Relaxed structures: V11Ir

Films of V11Ir with (001) faces were cut to different thicknesses. Each has the bulk's composition, and bare surfaces. Indices refer to the conventional cell of the ordered crystal (Immm). On the cubic axes of the simpler crystal in which V and Ir aren't told apart, (001) is of the type {110}. The in-plane lattice was held at the bulk's, and all atoms relaxed.

The (001) surface of V11Ir (Immm), 6.2 Å film, relaxed in r2SCAN:
12
Lattice="4.2326 0 0 0 5.9691 0 0 0 17.1989" pbc="T T F"
V 2.116 1.501 6.523
V 2.116 4.468 6.523
V 0 0 6.552
V 0 2.985 6.596
Ir 2.116 0 8.599
V 0 1.515 8.599
V 2.116 2.985 8.599
V 0 4.454 8.599
V 0 0 10.647
V 0 2.985 10.603
V 2.116 1.501 10.676
V 2.116 4.468 10.676

The (001) surface of V11Ir (Immm), 6.2 Å film, relaxed in PBEsol:
12
Lattice="4.2017 0 0 0 5.9247 0 0 0 17.1989" pbc="T T F"
V 2.101 1.495 6.532
V 2.101 4.43 6.532
V 0 0 6.569
V 0 2.962 6.595
Ir 2.101 0 8.599
V 0 1.507 8.599
V 2.101 2.962 8.599
V 0 4.418 8.599
V 0 0 10.63
V 0 2.962 10.604
V 2.101 1.495 10.667
V 2.101 4.43 10.667

The (001) surface of V11Ir (Immm), 12.5 Å film, relaxed in r2SCAN:
24
Lattice="4.2326 0 0 0 5.9691 0 0 0 23.4355" pbc="T T F"
V 0 0 6.522
V 2.116 1.5 6.544
V 2.116 4.469 6.544
V 0 2.985 6.625
Ir 2.116 0 8.58
V 0 1.511 8.584
V 2.116 2.985 8.588
V 0 4.458 8.584
V 0 0 10.689
V 2.116 1.517 10.711
V 0 2.985 10.677
V 2.116 4.452 10.711
V 0 1.467 12.725
V 2.116 2.985 12.747
V 0 4.502 12.725
V 2.116 0 12.759
V 0 0 14.848
V 2.116 1.473 14.852
Ir 0 2.985 14.855
V 2.116 4.496 14.852
V 2.116 0 16.811
V 0 1.485 16.891
V 2.116 2.985 16.913
V 0 4.484 16.891

The (001) surface of V11Ir (Immm), 12.5 Å film, relaxed in PBEsol:
24
Lattice="4.2017 0 0 0 5.9247 0 0 0 23.4355" pbc="T T F"
V 0 0 6.562
V 2.101 1.49 6.564
V 0 2.962 6.64
V 2.101 4.435 6.564
Ir 2.101 0 8.599
V 0 1.506 8.601
V 2.101 2.962 8.605
V 0 4.419 8.601
V 0 0 10.688
V 2.101 1.508 10.716
V 0 2.962 10.685
V 2.101 4.417 10.716
V 0 1.454 12.72
V 2.101 2.962 12.748
V 0 4.47 12.72
V 2.101 0 12.751
V 0 0 14.831
V 2.101 1.457 14.834
Ir 0 2.962 14.836
V 2.101 4.468 14.834
V 2.101 0 16.795
V 0 1.472 16.872
V 2.101 2.962 16.873
V 0 4.452 16.872

The (001) surface of V11Ir (Immm), 18.7 Å film, relaxed in r2SCAN:
36
Lattice="4.2326 0 0 0 5.9691 0 0 0 29.6721" pbc="T T F"
V 0 0 6.509
V 2.116 1.5 6.524
V 2.116 4.469 6.524
V 0 2.985 6.604
Ir 2.116 0 8.566
V 0 1.511 8.564
V 2.116 2.985 8.569
V 0 4.458 8.564
V 0 0 10.672
V 2.116 1.516 10.69
V 0 2.985 10.654
V 2.116 4.454 10.69
V 0 1.479 12.724
V 2.116 2.985 12.726
V 0 4.49 12.724
V 2.116 0 12.758
V 0 0 14.836
V 2.116 1.463 14.836
Ir 0 2.985 14.836
V 2.116 4.506 14.836
V 2.116 0 16.914
V 0 1.479 16.948
V 2.116 2.985 16.946
V 0 4.49 16.948
V 0 0 19
V 2.116 1.516 18.982
V 0 2.985 19.018
V 2.116 4.454 18.982
Ir 2.116 0 21.106
V 0 1.511 21.108
V 2.116 2.985 21.103
V 0 4.458 21.108
V 2.116 1.5 23.148
V 0 2.985 23.068
V 2.116 4.469 23.148
V 0 0 23.163

The (001) surface of V11Ir (Immm), 18.7 Å film, relaxed in PBEsol:
36
Lattice="4.2017 0 0 0 5.9247 0 0 0 29.6721" pbc="T T F"
V 0 0 6.57
V 2.101 1.49 6.565
V 0 2.962 6.639
V 2.101 4.434 6.565
Ir 2.101 0 8.605
V 0 1.505 8.601
V 2.101 2.962 8.604
V 0 4.42 8.601
V 0 0 10.689
V 2.101 1.505 10.715
V 0 2.962 10.683
V 2.101 4.42 10.715
V 0 1.466 12.736
V 2.101 2.962 12.748
V 0 4.459 12.736
V 2.101 0 12.767
V 0 0 14.836
V 2.101 1.449 14.836
Ir 0 2.962 14.836
V 2.101 4.476 14.836
V 2.101 0 16.906
V 0 1.466 16.936
V 2.101 2.962 16.924
V 0 4.459 16.936
V 0 0 18.983
V 2.101 1.505 18.957
V 0 2.962 18.989
V 2.101 4.42 18.957
Ir 2.101 0 21.067
V 0 1.505 21.071
V 2.101 2.962 21.068
V 0 4.42 21.071
V 0 2.962 23.033
V 0 0 23.102
V 2.101 1.49 23.107
V 2.101 4.434 23.107
